Relaxed structures: P4/mmm TaRu(101) on I4/mcm SrS2(001)

8 cells of TaRu(101) on 3 of SrS2(001), with [010] along [010]; the film is strained by +0.7% and +0.3% in the plane and −0.4% along its normal. The learned potential PET-MAD placed the film on the substrate, for up to three pairs of terminations. DFT then relaxed up to 6 Å on each side of the interface, with the rest of the substrate held and the rest of the film rigid, and the same atoms of each slab alone.

The interface (48 Ru, 60 S, 30 Sr and 48 Ta atoms), relaxed in r2SCAN+rVV10:
186
Lattice="6.1029 0 0 0 18.3085 0 0 0 44.8" pbc="T T F"
S 2.316 0.745 6.673
S 3.786 5.364 6.672
S 2.316 6.848 6.673
S 3.786 11.467 6.672
S 2.316 12.951 6.673
S 3.786 17.57 6.672
Sr 3.056 3.053 8.297
Sr 0.003 6.098 8.288
Sr 3.056 9.156 8.297
Sr 0.003 12.201 8.288
Sr 3.056 15.259 8.297
Sr 0.003 18.304 8.288
S 0.743 2.308 10.143
S 5.358 3.8 10.15
S 0.743 8.41 10.143
S 5.358 9.903 10.15
S 0.743 14.513 10.143
S 5.358 16.006 10.15
S 3.799 0.743 10.248
S 2.304 5.358 10.249
S 3.799 6.846 10.248
S 2.304 11.46 10.249
S 3.799 12.949 10.248
S 2.304 17.563 10.249
Sr 0 0 12.117
Sr 3.051 3.051 12.117
Sr 0 6.103 12.117
Sr 3.051 9.154 12.117
Sr 0 12.206 12.117
Sr 3.051 15.257 12.117
S 2.308 0.743 14.026
S 5.359 2.308 14.026
S 0.743 3.795 14.026
S 3.795 5.359 14.026
S 2.308 6.846 14.026
S 5.359 8.411 14.026
S 0.743 9.898 14.026
S 3.795 11.462 14.026
S 2.308 12.949 14.026
S 5.359 14.514 14.026
S 0.743 16 14.026
S 3.795 17.565 14.026
Sr 0 0 15.935
Sr 3.051 3.051 15.935
Sr 0 6.103 15.935
Sr 3.051 9.154 15.935
Sr 0 12.206 15.935
Sr 3.051 15.257 15.935
S 3.795 0.743 17.843
S 0.743 2.308 17.843
S 5.359 3.795 17.843
S 2.308 5.359 17.843
S 3.795 6.846 17.843
S 0.743 8.411 17.843
S 5.359 9.898 17.843
S 2.308 11.462 17.843
S 3.795 12.949 17.843
S 0.743 14.514 17.843
S 5.359 16 17.843
S 2.308 17.565 17.843
Sr 0 0 19.752
Sr 3.051 3.051 19.752
Sr 0 6.103 19.752
Sr 3.051 9.154 19.752
Sr 0 12.206 19.752
Sr 3.051 15.257 19.752
S 0.751 15.997 21.545
S 2.303 0.723 21.63
S 5.351 2.27 21.648
S 2.304 12.975 21.647
S 5.354 14.522 21.618
S 3.801 17.554 21.55
S 0.754 3.752 21.727
S 3.79 5.318 21.703
S 2.302 6.829 21.686
S 5.352 8.421 21.691
S 0.739 9.931 21.718
S 3.809 11.492 21.737
Sr 3.04 15.369 23.52
Sr 6.087 18.148 23.531
Sr 3.09 2.867 23.621
Sr 0.042 12.4 23.633
Sr 0.012 6.029 23.68
Sr 3.065 9.199 23.701
S 0.251 2.263 25.032
S 3.269 6.504 25.021
S 0.218 8.681 25.032
S 0.212 15.56 24.98
S 3.262 17.929 24.99
S 3.297 12.944 25.051
Ta 1.735 7.57 26.728
Ta 4.789 7.592 26.728
Ta 1.726 16.745 26.661
Ta 4.778 16.728 26.661
Ta 4.807 3.052 26.843
Ta 1.734 3.059 26.872
Ta 1.757 12.101 26.852
Ta 4.778 12.094 26.878
Ru 0.216 0.671 26.983
Ru 3.266 0.899 26.987
Ru 3.274 5.132 26.958
Ru 0.221 10.046 26.963
Ru 0.214 14.286 26.995
Ru 3.266 14.521 26.98
Ru 0.216 5.325 27.091
Ru 3.267 9.852 27.11
Ru 0.209 16.745 28.928
Ru 3.26 16.759 28.93
Ru 0.213 3.014 29.035
Ru 3.266 7.531 29.001
Ru 0.216 7.662 28.988
Ru 3.263 12.228 29.03
Ta 1.743 0.65 29.117
Ta 4.786 0.65 29.111
Ru 3.272 3.028 29.061
Ta 4.797 5.288 29.146
Ru 0.218 12.168 29.059
Ta 1.735 14.448 29.116
Ta 4.795 14.446 29.119
Ta 1.743 5.287 29.151
Ta 1.743 9.806 29.162
Ta 4.792 9.802 29.168
Ta 1.752 2.503 31.286
Ta 4.786 2.502 31.285
Ta 1.73 7.1 31.289
Ta 4.802 7.1 31.289
Ta 1.74 11.678 31.288
Ta 4.795 11.679 31.286
Ta 1.74 16.256 31.264
Ta 4.791 16.256 31.265
Ru 0.213 0.167 31.49
Ru 3.265 0.153 31.499
Ru 0.216 4.735 31.507
Ru 3.268 4.753 31.516
Ru 0.214 9.325 31.524
Ru 3.266 9.315 31.495
Ru 0.215 13.932 31.506
Ru 3.266 13.927 31.513
Ta 1.741 0.127 33.606
Ta 4.793 0.127 33.606
Ru 0.216 2.416 33.606
Ru 3.267 2.416 33.606
Ta 1.741 4.704 33.606
Ta 4.793 4.704 33.606
Ru 0.216 6.993 33.606
Ru 3.267 6.993 33.606
Ta 1.741 9.281 33.606
Ta 4.793 9.281 33.606
Ru 0.216 11.57 33.606
Ru 3.267 11.57 33.606
Ta 1.741 13.858 33.606
Ta 4.793 13.858 33.606
Ru 0.216 16.147 33.606
Ru 3.267 16.147 33.606
Ru 0.213 0.066 35.86
Ru 3.264 0.066 35.86
Ta 1.741 2.359 35.879
Ta 4.792 2.359 35.879
Ru 0.213 4.643 35.86
Ru 3.264 4.643 35.86
Ta 1.741 6.936 35.879
Ta 4.792 6.936 35.879
Ru 0.213 9.22 35.86
Ru 3.264 9.22 35.86
Ta 1.741 11.514 35.879
Ta 4.792 11.514 35.879
Ru 0.213 13.797 35.86
Ru 3.264 13.797 35.86
Ta 1.741 16.091 35.879
Ta 4.792 16.091 35.879
Ru 0.218 2.349 37.908
Ru 3.269 2.349 37.908
Ru 0.218 6.926 37.908
Ru 3.269 6.926 37.908
Ru 0.218 11.503 37.908
Ru 3.269 11.503 37.908
Ru 0.218 16.081 37.908
Ru 3.269 16.081 37.908
Ta 1.742 0.069 38.109
Ta 4.793 0.069 38.109
Ta 1.742 4.646 38.109
Ta 4.793 4.646 38.109
Ta 1.742 9.223 38.109
Ta 4.793 9.223 38.109
Ta 1.742 13.8 38.109
Ta 4.793 13.8 38.109

The strained slab of P4/mmm TaRu(101) alone (48 Ru and 48 Ta atoms), relaxed in r2SCAN+rVV10:
96
Lattice="6.1029 0 0 0 18.3085 0 0 0 25.6" pbc="T T F"
Ta 1.746 2.974 7.171
Ta 4.797 2.974 7.171
Ta 1.745 7.551 7.171
Ta 4.797 7.55 7.171
Ta 1.746 12.128 7.171
Ta 4.797 12.128 7.171
Ta 1.745 16.704 7.171
Ta 4.797 16.704 7.171
Ru 0.218 0.71 7.375
Ru 3.269 0.71 7.375
Ru 0.218 5.287 7.376
Ru 3.269 5.287 7.376
Ru 0.218 9.864 7.376
Ru 3.269 9.864 7.376
Ru 0.218 14.441 7.375
Ru 3.27 14.441 7.375
Ru 0.218 3.007 9.322
Ru 3.27 3.008 9.322
Ru 0.218 7.585 9.323
Ru 3.27 7.585 9.323
Ru 0.218 12.163 9.322
Ru 3.27 12.163 9.323
Ru 0.218 16.74 9.321
Ru 3.27 16.74 9.322
Ta 1.744 0.657 9.463
Ta 4.796 0.657 9.463
Ta 1.745 5.234 9.464
Ta 4.796 5.234 9.464
Ta 1.744 9.811 9.464
Ta 4.796 9.811 9.464
Ta 1.744 14.389 9.463
Ta 4.796 14.389 9.463
Ta 1.741 2.486 11.622
Ta 4.792 2.486 11.622
Ta 1.741 7.063 11.621
Ta 4.793 7.063 11.622
Ta 1.741 11.64 11.621
Ta 4.792 11.64 11.621
Ta 1.741 16.217 11.621
Ta 4.792 16.217 11.621
Ru 0.217 0.15 11.833
Ru 3.268 0.15 11.834
Ru 0.217 4.728 11.834
Ru 3.268 4.728 11.834
Ru 0.217 9.305 11.834
Ru 3.268 9.305 11.834
Ru 0.217 13.882 11.834
Ru 3.268 13.882 11.834
Ta 1.74 0.094 13.941
Ta 4.792 0.094 13.941
Ru 0.215 2.382 13.941
Ru 3.266 2.382 13.941
Ta 1.74 4.671 13.941
Ta 4.792 4.671 13.941
Ru 0.215 6.96 13.941
Ru 3.266 6.96 13.941
Ta 1.74 9.248 13.941
Ta 4.792 9.248 13.941
Ru 0.215 11.537 13.941
Ru 3.266 11.537 13.941
Ta 1.74 13.825 13.941
Ta 4.792 13.825 13.941
Ru 0.215 16.114 13.941
Ru 3.266 16.114 13.941
Ru 0.212 0.032 16.195
Ru 3.263 0.032 16.195
Ta 1.74 2.326 16.214
Ta 4.791 2.326 16.214
Ru 0.212 4.609 16.195
Ru 3.263 4.609 16.195
Ta 1.74 6.903 16.214
Ta 4.791 6.903 16.214
Ru 0.212 9.187 16.195
Ru 3.263 9.187 16.195
Ta 1.74 11.48 16.214
Ta 4.791 11.48 16.214
Ru 0.212 13.764 16.195
Ru 3.263 13.764 16.195
Ta 1.74 16.057 16.214
Ta 4.791 16.057 16.214
Ru 0.217 2.316 18.243
Ru 3.268 2.316 18.243
Ru 0.217 6.893 18.243
Ru 3.268 6.893 18.243
Ru 0.217 11.47 18.243
Ru 3.268 11.47 18.243
Ru 0.217 16.047 18.243
Ru 3.268 16.047 18.243
Ta 1.741 0.035 18.444
Ta 4.792 0.035 18.444
Ta 1.741 4.613 18.444
Ta 4.792 4.613 18.444
Ta 1.741 9.19 18.444
Ta 4.792 9.19 18.444
Ta 1.741 13.767 18.444
Ta 4.792 13.767 18.444
